Relaxed structures: Im-3m Ta(111) on Fm-3m SrF2(111)

3 cells of Ta(111) on 4 of SrF2(111), with [11-2] along [10-1]; the film is strained by +1.2% and +1.2% in the plane and −1.1% along its normal. The learned potential PET-MAD placed the film on the substrate, for up to three pairs of terminations. DFT then relaxed up to 6 Å on each side of the interface, with the rest of the substrate held and the rest of the film rigid, and the same atoms of each slab alone.

The interface (F48Sr24Ta39), relaxed in r2SCAN+rVV10:
111
Lattice="8.1655 0 0 -4.0827 7.0715 0 0 0 44.8" pbc="T T F"
F 0.004 0.002 6.881
F 4.087 0.002 6.881
F -2.037 3.538 6.881
F 2.046 3.538 6.881
Sr 2.043 1.178 7.696
Sr 6.126 1.178 7.696
Sr 0.002 4.714 7.696
Sr 4.085 4.714 7.696
F 0.004 2.357 8.535
F 4.087 2.357 8.535
F -2.038 5.893 8.535
F 2.045 5.893 8.535
F 2.043 1.18 10.173
F 6.125 1.18 10.173
F 0.001 4.716 10.173
F 4.084 4.716 10.173
Sr -0.002 2.357 11.013
Sr 4.081 2.357 11.013
Sr -2.044 5.893 11.013
Sr 2.039 5.893 11.013
F 0 0 11.849
F 4.083 0 11.849
F -2.041 3.536 11.849
F 2.041 3.536 11.849
F 0 2.357 13.516
F 4.083 2.357 13.516
F -2.041 5.893 13.516
F 2.041 5.893 13.516
Sr 0 0 14.349
Sr 4.083 0 14.349
Sr -2.041 3.536 14.349
Sr 2.041 3.536 14.349
F 2.041 1.179 15.183
F 6.124 1.179 15.183
F 0 4.714 15.183
F 4.083 4.714 15.183
F 0 0 16.849
F 4.083 0 16.849
F -2.041 3.536 16.849
F 2.041 3.536 16.849
Sr 2.041 1.179 17.683
Sr 6.124 1.179 17.683
Sr 0 4.714 17.683
Sr 4.083 4.714 17.683
F 0 2.357 18.516
F 4.083 2.357 18.516
F -2.041 5.893 18.516
F 2.041 5.893 18.516
F 2.041 1.179 20.183
F 6.124 1.179 20.183
F 0 4.714 20.183
F 4.083 4.714 20.183
Sr -0.007 2.339 21.008
Sr 4.071 2.371 21.009
Sr -2.022 5.895 21.008
Sr 2.041 5.893 21.022
F 6.124 3.534 21.836
F 4.102 0.024 21.862
F 2.01 3.539 21.862
F 4.095 7.041 21.862
F -0.015 2.309 23.481
F 4.05 2.388 23.482
F -1.993 5.899 23.482
F 2.041 5.891 23.521
Sr 6.121 3.53 24.326
Sr 4.186 0.171 24.367
Sr 1.837 3.537 24.362
Sr 4.184 6.888 24.362
F 6.388 1.207 25.082
F 3.98 4.465 25.081
F -0.163 4.916 25.08
F 2.044 1.179 25.264
Ta 7.097 1.22 27.136
Ta 3.641 3.836 27.145
Ta -0.528 5.517 27.134
Ta 2.039 1.165 27.576
Ta 2.039 5.889 27.988
Ta -2.036 3.525 28.095
Ta 4.672 1.143 28.683
Ta 0.737 3.461 28.688
Ta -3.381 5.972 28.696
Ta -0.665 1.195 29.791
Ta 3.418 3.555 29.779
Ta -0.674 5.908 29.789
Ta 2.058 1.206 30.632
Ta 2.059 5.912 30.71
Ta -2.03 3.556 30.76
Ta 4.763 1.198 31.602
Ta 0.714 3.554 31.605
Ta -3.363 5.967 31.604
Ta -0.654 1.216 32.538
Ta 3.428 3.574 32.538
Ta -0.654 5.931 32.538
Ta 2.067 1.217 33.489
Ta -2.016 3.574 33.489
Ta 2.067 5.932 33.489
Ta 4.789 1.217 34.434
Ta 0.706 3.574 34.434
Ta -3.377 5.931 34.434
Ta -0.654 1.219 35.326
Ta 3.429 3.576 35.326
Ta -0.654 5.933 35.326
Ta 2.069 1.218 36.434
Ta -2.013 3.575 36.434
Ta 2.069 5.933 36.434
Ta 4.789 1.218 37.156
Ta 0.706 3.575 37.156
Ta -3.377 5.933 37.156
Ta -0.657 1.222 37.891
Ta 3.425 3.579 37.891
Ta -0.657 5.936 37.891

The strained slab of Im-3m Ta(111) alone (Ta39), relaxed in r2SCAN+rVV10:
39
Lattice="8.1655 0 0 -4.0827 7.0715 0 0 0 24" pbc="T T F"
Ta 7.485 1.166 6.718
Ta 3.402 3.523 6.718
Ta -0.681 5.88 6.718
Ta 2.034 1.154 7.433
Ta 6.116 3.511 7.433
Ta 2.034 5.868 7.433
Ta 4.748 1.142 8.174
Ta 0.666 3.499 8.174
Ta 4.748 5.857 8.174
Ta 7.476 1.153 9.26
Ta 3.393 3.51 9.26
Ta -0.689 5.867 9.26
Ta 2.035 1.158 10.176
Ta 6.118 3.515 10.176
Ta 2.035 5.872 10.176
Ta 4.761 1.167 11.073
Ta 0.679 3.524 11.073
Ta 4.761 5.881 11.073
Ta -0.678 1.174 11.993
Ta 3.405 3.531 11.993
Ta -0.678 5.888 11.993
Ta 2.043 1.175 12.945
Ta -2.039 3.532 12.945
Ta 2.044 5.889 12.945
Ta 4.766 1.175 13.889
Ta 0.683 3.532 13.889
Ta -3.4 5.889 13.889
Ta -0.677 1.177 14.781
Ta 3.406 3.534 14.781
Ta -0.677 5.891 14.781
Ta 2.046 1.176 15.89
Ta -2.037 3.533 15.89
Ta 2.046 5.89 15.89
Ta 4.765 1.176 16.611
Ta 0.682 3.533 16.611
Ta -3.4 5.89 16.611
Ta -0.681 1.18 17.347
Ta 3.402 3.537 17.347
Ta -0.681 5.894 17.347
